TlInCdGeS4 (I222)

TlInCdGeS4 was derived from Tl2CdGeSe4 (I-42m; itself a constructed crystal) by replacing 50% of the Tl by In in an ordered pattern, then replacing Se by S.

How was it computed?
Structure relaxed by r2SCAN in our DFT code. Also run on that structure: the hybrid HSE06 (our DFT code). Relaxed separately: PBEsol (our DFT code).

Computing times, on virtual CPUs of a shared AMD EPYC server
Method | k-points | One run
r2SCAN (our DFT code) | 7×7×7 | 2.3 min on 1 CPU
r2SCAN (VASP) | 7×7×7 | not given
PBEsol (our DFT code) | 7×7×7 | 84 s on 1 CPU
HSE06 (our DFT code) | 4×4×4 | 63 s on 2 CPUs
One run is the wall time to compute the 8-atom cell from scratch, at fixed geometry with those k-points, plus any analysis of its bands, orbitals and charges, which differs between methods.

A machine-learned potential finds that this structure, once disturbed, distorts and gains at least 6 meV per atom. Spin-orbit coupling is left out of the properties listed below, though the crystal holds Tl. The formation energy's elemental references include the S8 molecule.

Where are the atoms?
The crystal is orthorhombic (I222). Its primitive cell in extended XYZ format, in Å:
8
Lattice="-3.9306 3.8893 3.2628 3.9306 -3.8893 3.2628 3.9306 3.8893 -3.2628" pbc="T T T"
Ge 0 0 3.263
S -1.242 1.25 1.885
S 1.242 1.25 4.641
S 5.172 2.639 -1.378
S 2.689 2.639 1.378
Cd 0 0 0
In 3.931 0 0
Tl 0 3.889 0

What does the calculation predict?
Band gap (eV): r2SCAN gives 0.82, HSE06 gives 1.08, PBEsol gives 0.33
Formation energy (eV/atom): r2SCAN gives −0.537, PBEsol gives −0.420
Volume per atom (Å³): r2SCAN gives 24.94, PBEsol gives 23.64
Harmonic-mean electron mass (m_e): r2SCAN gives 0.406, PBEsol gives 0.408
Harmonic-mean hole mass (m_e): r2SCAN gives 0.68, PBEsol gives 0.54

In r2SCAN the gap is direct; the valence edge is mainly S p and In s; the conduction edge is mainly In p and Tl p.

What is known of its stability?
At 0 K, PBEsol finds a vibration that is very soft or unstable.